Relaxed structures from a DFT study of N on O's site in amorphous Ga-Zn oxide (Ga:Zn = 1:1)

They can include metastable forms and reference structures, such as a clean host or a free molecule. Learned potentials proposed many of the starting structures, and made any amorphous part.

A periodic cell (Ga36NO89Zn36, charge -1), relaxed in HSE06:
162
Lattice="12.613 0 0 0 12.613 0 0 0 12.613" pbc="T T T"
O 4.553 8.726 0.008
O 12.003 10.582 0.035
O 10.377 0.667 0.124
O 2.572 10.453 0.183
Zn 6.072 6.986 0.373
O 12.588 7.442 0.572
O 8.608 10.952 0.601
O 6.436 1.179 0.791
Zn 6.752 3.094 0.837
O 6.979 8.644 1.033
O 0.845 3.141 1.1
Zn 9.062 5.249 1.12
O 3.876 0.132 1.207
Zn 3.92 2.123 1.295
O 8.508 3.473 1.336
O 11.106 5.094 1.29
Zn 8.934 8.687 1.328
Zn 0.193 1.337 1.439
Zn 9.445 1.838 1.414
Ga 3.442 9.268 1.457
Ga 4.377 5.274 1.702
Ga 12.012 10.987 1.814
O 0.785 12.207 1.821
O 5.199 3.601 1.942
Ga 5.602 12.549 1.937
O 5.726 6.416 2.246
Ga 0.475 7.888 2.28
O 11.238 2.049 2.384
O 2.748 5.2 2.389
O 8.751 6.733 2.379
O 2.302 8.159 2.428
Ga 8.766 11.483 2.376
Zn 2.537 12.192 2.513
Ga 1.846 3.677 2.553
Ga 11.483 3.839 2.571
O 10.64 11.697 2.731
O 4.594 9.794 2.787
O 6.842 11.497 2.751
O 8.724 0.721 2.882
O 2.75 2.107 2.88
O 12.358 9.501 2.856
Zn 6.553 9.568 2.854
O 8.79 9.658 3.018
Ga 7.139 6.76 3.379
O 5.242 0.961 3.546
Zn 10.393 6.401 3.496
O 12.326 6.709 3.496
Zn 10.592 0.736 3.717
O 0.395 3.976 3.651
Zn 5.887 3.746 3.753
O 10.26 4.402 3.891
Zn 7.173 0.839 4.043
O 2.851 11.346 4.147
Zn 2.649 7.658 4.338
Ga 3.799 1.771 4.422
O 6.964 8.315 4.381
O 6.934 5.326 4.515
Ga 4.153 10.163 4.611
Zn 8.515 4.086 4.662
Ga 0.522 5.534 4.684
Ga 8.908 8.976 4.749
Ga 12.238 10.011 4.685
O 7.244 2.685 4.766
O 9.571 7.247 5.02
O 4.46 3.418 5.066
O 2.197 5.962 5.117
O 12.577 11.79 5.074
O 10.51 9.921 5.242
O 10.429 1.641 5.469
O 0.727 8.802 5.452
O 2.587 1.196 5.579
O 5.586 10.733 5.649
Zn 1.824 12.084 5.611
Zn 10.91 3.529 5.67
N 3.597 8.699 5.658
O 7.693 0.017 5.765
Zn 3.29 4.706 6.064
O 12.201 4.871 6.125
Zn 6.006 2.725 6.325
Zn 6.462 9.063 6.34
Zn 11.831 0.276 6.442
Zn 6.394 5.702 6.376
O 8.311 9.662 6.429
Ga 9.049 0.931 6.53
O 9.306 4.539 6.504
Ga 9.325 6.409 6.618
Ga 2.017 9.251 6.64
Ga 6.138 12.143 6.648
O 5.226 1.12 6.897
Ga 9.894 10.442 6.895
O 4.568 5.811 7.216
O 7.667 6.905 7.15
O 2.014 10.979 7.277
O 10.119 12.214 7.315
O 0.324 1.37 7.419
Zn 2.221 1.777 7.362
Zn 4.1 7.721 7.351
O 2.441 3.696 7.457
O 6.543 4.099 7.533
O 10.78 6.751 7.766
Ga 11.981 5.341 7.861
O 8.595 1.819 8.033
Zn 8.396 3.741 8.108
O 5.687 8.647 8.122
O 2.276 8.25 8.186
O 10.973 9.812 8.222
O 5.97 11.927 8.503
O 11.259 3.896 8.729
Ga 5.089 4.723 8.712
O 3.04 0.58 8.751
Ga 4.85 0.896 8.762
O 0.847 5.812 8.836
Zn 7.094 7.477 8.935
Zn 12.331 2.197 8.959
Ga 10.736 8.166 8.956
Ga 2.34 11.517 9.015
Ga 2.009 4.328 9.076
O 4.803 2.86 9.171
Zn 5.538 10.218 9.294
Zn 9.232 0.645 9.396
Ga 1.203 7.54 9.467
Zn 11.631 11.228 9.551
O 6.245 5.827 9.726
O 9.026 7.875 9.655
O 11.152 0.778 9.818
O 3.485 5.031 9.932
O 1.212 2.99 10.034
O 8.746 4.253 9.995
O 12.201 8.216 10.086
O 3.707 10.705 10.14
O 0.868 11.289 10.095
Ga 10.553 4.226 10.41
O 9.912 11.005 10.474
O 6.81 9.437 10.67
O 5.011 0.836 10.812
Zn 8.754 9.503 10.783
Ga 7.223 4.813 10.891
O 2.318 7.538 10.934
O 8.152 0.362 10.993
Ga 4.635 2.721 10.98
O 10.976 5.841 11.191
Zn 3.147 9.205 11.252
Zn 9.336 6.863 11.358
Ga 11.525 1.382 11.508
Ga 2.939 5.896 11.509
O 11.379 3.172 11.607
O 6.216 3.463 11.602
Ga 6.54 0.358 11.761
Ga 1.381 3.03 11.895
O 1.302 5.05 11.94
Zn 11.75 8.787 11.998
Zn 3.9 11.816 11.972
Ga 9.429 11.932 11.97
O 0.65 1.07 12.05
Zn 0.958 11.602 12.066
O 3.276 2.828 12.189
O 7.791 5.978 12.229
O 9.803 8.492 12.265
Ga 6.19 9.676 12.37
O 5.767 11.427 12.513
Ga 12.262 5.711 12.56
O 4.41 5.872 12.574
